Relaxed structures from a DFT study of one Nb atom on free-standing graphene with a divacancy

They can include metastable forms and reference structures, such as a clean host or a free molecule. Learned potentials proposed many of the starting structures, and made any amorphous part.

A slab (C70Nb, net moment 3 μB), relaxed in r2SCAN+rVV10:
71
Lattice="14.7285 0 0 -7.3642 12.7552 0 0 0 14" pbc="T T F"
C 7.994 2.472 6.45
C 5.534 3.896 6.438
C 7.99 3.89 6.441
C 4.305 4.612 6.439
C 6.763 4.598 6.43
C 9.219 4.596 6.449
C 1.839 6.035 6.439
C 4.295 6.023 6.423
C 6.757 6.014 6.435
C 9.211 6.012 6.448
C -1.849 6.744 6.45
C 0.605 6.742 6.438
C 3.067 6.732 6.423
C 5.522 6.72 6.436
C 3.056 8.144 6.436
C -1.858 8.16 6.449
C 0.598 8.158 6.43
C -0.629 8.866 6.441
C 1.827 8.86 6.436
C -0.632 10.283 6.449
C 0.599 10.984 6.449
C 9.21 0.348 6.476
C 4.29 0.367 6.52
C 6.751 0.355 6.457
C 4.308 1.783 6.505
C 6.763 1.771 6.45
C 9.22 1.762 6.476
C 3.095 2.509 6.543
C 5.538 2.484 6.457
C 10.459 2.464 6.508
C -1.83 3.9 6.519
C 0.623 3.936 6.543
C 3.083 3.92 6.487
C 10.448 3.889 6.476
C -0.612 4.623 6.504
C 1.851 4.631 6.487
C 11.668 4.604 6.478
C -3.07 6.025 6.456
C -0.62 6.04 6.456
C 7.981 6.716 6.453
C 10.431 6.73 6.455
C 5.511 8.125 6.48
C 7.974 8.133 6.498
C -4.306 8.152 6.476
C 4.279 8.836 6.48
C 6.738 8.819 6.534
C -3.087 8.867 6.476
C 9.191 8.856 6.514
C 4.266 10.247 6.535
C -3.098 10.291 6.508
C 1.823 10.271 6.453
C -1.858 10.994 6.477
C 3.054 10.973 6.499
C -1.849 12.408 6.479
C 0.611 12.4 6.456
C 3.072 12.389 6.515
C 11.679 0.329 6.6
C 1.879 1.81 6.641
C 11.681 1.759 6.587
C 0.626 2.533 6.64
C 12.918 2.476 6.604
C 6.736 10.223 6.63
C -5.557 10.28 6.6
C 5.483 10.946 6.63
C -4.319 10.997 6.587
C -4.318 12.427 6.605
C 1.856 0.415 6.711
C -0.571 1.816 6.71
C 7.932 10.939 6.702
C 5.505 12.341 6.702
Nb 7.361 12.753 7.577
